Relaxed surfaces of TiW7 (P4/mmm)

Miller indices refer to the conventional cell with roughly a = 4.5 Å, c = 6.4 Å. A slab's termination, or an adsorbate's site, needn't be the most stable one. Unless it was free, the lattice is the bulk crystal's, which may come from another functional.

A (213) slab (8 Ti and 56 W atoms), relaxed in r2SCAN+rVV10 with the first 24 atoms held:
64
Lattice="8.9247 0 0 2.2317 9.7264 0 0 0 25.9631" pbc="T T F"
W 2.231 5.631 10.989
W 6.693 5.631 10.989
W 4.459 7.168 11.349
W 8.927 7.166 11.354
W 2.231 8.703 11.713
Ti 6.693 8.703 11.713
W 2.227 0.513 12.073
W 6.695 0.511 12.078
W 4.461 2.048 12.437
W 8.924 2.048 12.437
W 2.227 3.584 12.796
W 6.695 3.583 12.802
Ti 4.461 5.119 13.161
W 8.924 5.119 13.161
W 2.227 6.656 13.52
W 6.695 6.655 13.526
W 4.461 8.191 13.885
W 8.924 8.191 13.885
W 4.464 0 14.25
W 8.92 0.001 14.244
Ti 2.23 1.536 14.609
W 6.692 1.536 14.609
W 4.464 3.071 14.974
W 8.92 3.073 14.968
Ti 8.892 0.089 7.483
W 4.49 0.129 7.608
W 2.262 1.612 7.869
W 6.665 1.614 7.869
W 4.476 3.108 8.224
W 8.907 3.084 8.207
W 2.259 4.607 8.512
W 6.661 4.63 8.509
Ti 8.923 6.165 8.734
W 4.458 6.15 8.855
W 2.254 7.667 9.223
W 6.668 7.667 9.195
W 4.451 9.2 9.497
W 8.934 9.181 9.504
W 4.462 1.024 9.926
W 8.921 1.027 9.907
W 2.228 2.565 10.271
Ti 6.692 2.557 10.279
W 4.463 4.108 10.634
W 8.922 4.118 10.627
W 2.22 4.587 15.337
W 6.705 4.595 15.338
W 4.461 6.136 15.694
W 8.924 6.131 15.702
Ti 2.228 7.677 16.026
W 6.696 7.67 16.041
W 4.452 9.247 16.512
W 8.934 9.243 16.509
W 4.456 1.036 16.739
W 8.932 1.052 16.736
W 6.666 2.535 17.097
W 2.26 2.556 17.114
W 4.467 4.078 17.442
Ti 8.923 4.047 17.548
W 2.256 5.606 17.794
W 6.669 5.61 17.791
W 4.45 7.101 18.079
W 8.936 7.085 18.097
W 2.217 8.57 18.34
W 6.702 8.573 18.356

A (212) slab (7 Ti and 49 W atoms), relaxed in r2SCAN+rVV10 with the first 24 atoms held:
56
Lattice="7.7287 0 0 -2.577 9.6407 0 0 0 25.7078" pbc="T T F"
W 6.439 0.688 10.746
W -0.005 3.098 10.743
W 1.286 5.509 10.746
W 2.578 7.92 10.748
W 3.866 1.033 11.591
W 5.151 3.443 11.589
W -1.293 5.852 11.587
Ti -0.002 8.263 11.589
W 1.286 1.377 12.432
W 2.578 3.788 12.434
W 3.862 6.197 12.432
W 5.147 8.606 12.43
W 6.435 1.72 13.273
Ti -0.002 4.131 13.276
W 1.289 6.542 13.278
W 2.574 8.952 13.276
W 3.862 2.065 14.119
W 5.147 4.475 14.117
W -1.291 6.886 14.119
W 0.001 9.297 14.121
Ti 7.727 -0.001 14.962
W 1.289 2.41 14.964
W 2.574 4.82 14.962
W 3.858 7.229 14.96
W 5.198 6.63 7.544
W 2.577 1.795 7.562
W 3.845 4.248 7.562
W -1.272 9.064 7.55
Ti 2.563 6.956 8.157
W 0.034 2.122 8.317
W 1.288 4.502 8.275
W 3.905 9.373 8.281
W 5.156 2.386 9.008
W 6.442 4.797 9.028
W -0.008 7.194 9.028
W 1.303 9.601 9.059
W 1.293 0.342 9.906
Ti 2.59 2.744 9.913
W 3.864 5.171 9.895
W 5.144 7.571 9.904
W 5.143 0.342 15.805
W 6.424 2.738 15.807
W -0.014 5.159 15.794
W 1.269 7.575 15.792
W 2.577 0.71 16.656
W 3.856 3.13 16.681
Ti 5.133 5.56 16.718
W -1.306 7.966 16.694
W 1.277 3.372 17.436
W 2.511 5.794 17.443
W 3.826 8.251 17.399
W 0.003 0.992 17.458
W 0.01 6.082 18.129
W 1.244 8.476 18.148
W 6.516 3.682 18.152
Ti 5.115 1.27 18.276

A (214) slab (9 Ti and 63 W atoms), relaxed in r2SCAN+rVV10 with the first 32 atoms held:
72
Lattice="9.9792 0 0 3.9917 10.176 0 0 0 25.266" pbc="T T F"
W 4.99 0.002 10.467
W 5.988 2.548 10.464
W 6.985 5.09 10.467
W 7.983 7.631 10.47
Ti 7.983 0.785 11.086
W 8.981 3.331 11.083
W 9.979 5.873 11.086
W 10.977 8.414 11.089
W 0.998 1.567 11.705
W 1.996 4.114 11.702
W 2.994 6.655 11.705
W 3.992 9.197 11.708
Ti 3.992 2.35 12.324
W 4.99 4.897 12.32
W 5.988 7.438 12.324
W 6.985 9.98 12.327
W 5.988 0.587 12.946
W 6.985 3.133 12.942
W 7.983 5.68 12.939
W 8.981 8.221 12.942
W 8.981 1.37 13.564
Ti 9.979 3.916 13.561
W 10.977 6.463 13.558
W 11.975 9.004 13.561
W 1.996 2.153 14.183
W 2.994 4.699 14.18
W 3.992 7.246 14.177
W 4.99 9.787 14.18
W 3.992 0.394 14.799
W 4.99 2.935 14.802
Ti 5.988 5.482 14.799
W 6.985 8.028 14.796
Ti 4.054 6.356 7.443
W 2.105 1.196 7.589
W 3.071 3.711 7.558
W 5.079 8.884 7.582
W 5.02 1.996 8.067
W 6.018 4.525 8.055
W 6.982 7.099 8.098
W 8.009 9.648 8.056
Ti 10.002 7.846 8.545
W 6.985 0.247 8.642
W 7.973 2.764 8.694
W 8.962 5.286 8.656
W 9.941 0.994 9.191
W 10.94 3.531 9.199
W 11.948 6.048 9.217
W 12.932 8.617 9.229
W 3.99 4.323 9.85
W 2.992 1.76 9.868
W 4.987 6.857 9.862
Ti 5.971 9.396 9.876
W 6.991 1.169 15.404
W 7.99 3.723 15.412
W 8.982 6.274 15.406
W 9.981 8.802 15.418
W 10.009 1.958 16.047
W 11.017 4.492 16.092
Ti 12.034 7.033 16.108
W 13.014 9.604 16.08
W 1.977 0.201 16.601
W 2.991 2.716 16.604
W 4.016 5.233 16.627
W 5.002 7.802 16.571
W 4.981 0.977 17.196
W 5.959 3.498 17.166
W 6.953 6.015 17.208
Ti 7.924 8.587 17.309
W 7.896 1.73 17.714
W 8.865 4.268 17.721
W 9.85 6.787 17.719
W 10.858 9.335 17.709

A (223) slab (9 Ti and 63 W atoms), relaxed in r2SCAN+rVV10 with the first 28 atoms held:
72
Lattice="6.3114 0 0 3.1557 15.7763 0 0 0 25.7865" pbc="T T F"
W 1.578 7.26 10.843
W 4.734 7.26 10.843
W 3.156 5.048 11.157
Ti 6.311 5.048 11.157
W 1.578 2.836 11.47
W 4.734 2.836 11.47
W 3.156 0.63 11.788
W 6.311 0.63 11.788
W 4.734 14.201 12.106
W 7.889 14.201 12.106
Ti 3.156 11.989 12.419
W 6.311 11.989 12.419
W 4.734 9.777 12.732
W 7.889 9.777 12.732
W 3.156 7.571 13.05
W 6.311 7.571 13.05
W 1.578 5.366 13.368
W 4.734 5.366 13.368
Ti 3.156 3.154 13.681
W 6.311 3.154 13.681
W 1.578 0.942 13.994
W 4.734 0.942 13.994
W 3.156 14.513 14.312
W 6.311 14.513 14.312
W 4.734 12.307 14.63
W 7.889 12.307 14.63
W 3.156 10.095 14.943
Ti 6.311 10.095 14.943
Ti 3.156 15.734 7.431
W 6.311 15.554 7.568
W 4.714 13.549 7.742
W 7.909 13.549 7.742
W 3.156 11.351 8.077
W 6.311 11.388 8.118
W 4.751 9.174 8.371
W 7.872 9.174 8.371
Ti 3.156 6.936 8.593
W 6.311 6.956 8.722
W 1.572 4.718 8.988
W 4.74 4.718 8.988
W 3.156 2.579 9.252
W 6.311 2.586 9.316
W 1.575 0.337 9.554
W 4.736 0.337 9.554
W 3.156 13.895 9.906
Ti 6.311 13.878 9.935
W 4.729 11.667 10.217
W 7.893 11.667 10.217
W 3.156 9.451 10.52
W 6.311 9.465 10.533
W 1.582 7.894 15.271
W 4.729 7.894 15.271
W 3.156 5.701 15.574
W 6.311 5.685 15.569
W 1.579 3.476 15.872
W 4.732 3.476 15.872
W 3.156 1.239 16.196
Ti 6.311 1.227 16.212
W 4.737 14.784 16.545
W 7.886 14.784 16.545
W 6.311 12.594 16.748
W 3.156 12.607 16.783
W 4.735 10.428 17.111
W 7.888 10.428 17.111
W 6.311 8.225 17.374
Ti 3.156 8.227 17.519
W 1.544 5.949 17.722
W 4.767 5.949 17.722
W 6.311 3.733 18.005
W 3.156 3.781 18.025
W 1.643 1.696 18.241
W 4.669 1.696 18.241

A (114) slab (8 Ti and 56 W atoms), relaxed in r2SCAN+rVV10:
64
Lattice="6.3114 0 0 0 14.1121 0 0 0 26.021" pbc="T T F"
W 1.551 13.5 7.575
W 4.76 13.5 7.575
W 3.156 1.374 8.131
Ti 0 8.469 8.12
W 0 1.395 8.177
W 3.156 8.621 8.255
W 1.573 3.466 8.801
W 4.739 3.466 8.801
W 1.574 10.574 8.78
W 4.737 10.574 8.78
Ti 3.156 5.626 9.344
W 0 5.568 9.503
W 0 12.695 9.485
W 3.156 12.69 9.5
W 1.571 7.746 10.149
W 4.741 7.746 10.149
W 1.581 0.724 10.232
W 4.731 0.724 10.232
Ti 0 2.831 10.929
W 3.156 2.845 10.897
W 0 9.869 10.879
W 3.156 9.881 10.904
W 1.579 4.946 11.578
W 4.733 4.946 11.578
W 1.579 11.994 11.605
W 4.732 11.994 11.605
W 0 -0.001 12.323
Ti 3.156 0.006 12.323
W 3.156 7.045 12.281
W 0 7.05 12.303
W 1.578 2.13 13.039
W 4.733 2.13 13.039
W 1.578 9.157 12.982
W 4.734 9.157 12.982
W 0 4.242 13.74
W 3.156 4.237 13.718
Ti 0 11.281 13.698
W 3.156 11.288 13.698
W 1.577 6.341 14.443
W 4.734 6.341 14.443
W 1.577 13.405 14.416
W 4.735 13.405 14.416
W 0 1.406 15.117
W 3.156 1.418 15.142
W 0 8.442 15.124
Ti 3.156 8.456 15.092
W 1.575 10.563 15.789
W 4.736 10.563 15.789
W 1.585 3.541 15.872
W 4.726 3.541 15.872
W 3.156 5.719 16.518
W 0 12.709 16.521
W 3.156 12.704 16.536
Ti 0 5.661 16.677
W 1.582 0.713 17.241
W 4.73 0.713 17.241
W 1.583 7.821 17.22
W 4.728 7.821 17.22
W 0 2.666 17.766
W 3.156 9.892 17.843
Ti 3.156 2.818 17.901
W 0 9.913 17.89
W 1.605 11.899 18.446
W 4.707 11.899 18.446

A (210) slab (6 Ti and 42 W atoms), relaxed in r2SCAN+rVV10 with the first 16 atoms held:
48
Lattice="6.31 0 0 0 9.9792 0 0 0 25.7171" pbc="T T F"
W 0 0.998 11.362
W 3.155 0.998 11.362
W 1.582 5.988 11.362
W 4.728 5.988 11.362
Ti 0 3.992 12.36
W 3.155 3.992 12.36
W 1.582 8.981 12.36
W 4.728 8.981 12.36
W 1.582 1.996 13.358
W 4.728 1.996 13.358
W 0 6.985 13.358
W 3.155 6.985 13.358
Ti 0 0 14.355
W 3.155 0 14.355
W 1.582 4.99 14.355
W 4.728 4.99 14.355
W 1.679 4.054 7.544
W 4.631 4.054 7.544
W 0 8.871 7.575
W 3.155 8.909 7.556
Ti 0 2.058 8.235
W 1.58 7.004 8.341
W 4.73 7.004 8.341
W 3.155 2.068 8.413
W 1.583 0.002 9.327
W 4.727 0.002 9.327
W 0 4.988 9.369
W 3.155 5.012 9.38
W 1.58 2.978 10.356
W 4.73 2.978 10.356
Ti 0 7.98 10.381
W 3.155 7.977 10.393
W 3.155 3.001 15.327
W 1.588 7.989 15.344
W 4.722 7.989 15.344
W 0 2.99 15.362
W 1.578 0.987 16.387
W 4.732 0.987 16.387
Ti 0 5.98 16.367
W 3.155 5.972 16.362
W 1.581 3.97 17.35
W 4.729 3.97 17.35
W 0 8.921 17.326
W 3.155 8.927 17.36
W 3.155 2.119 18.134
W 1.584 7.047 18.165
W 4.726 7.047 18.165
Ti 0 2.015 18.299
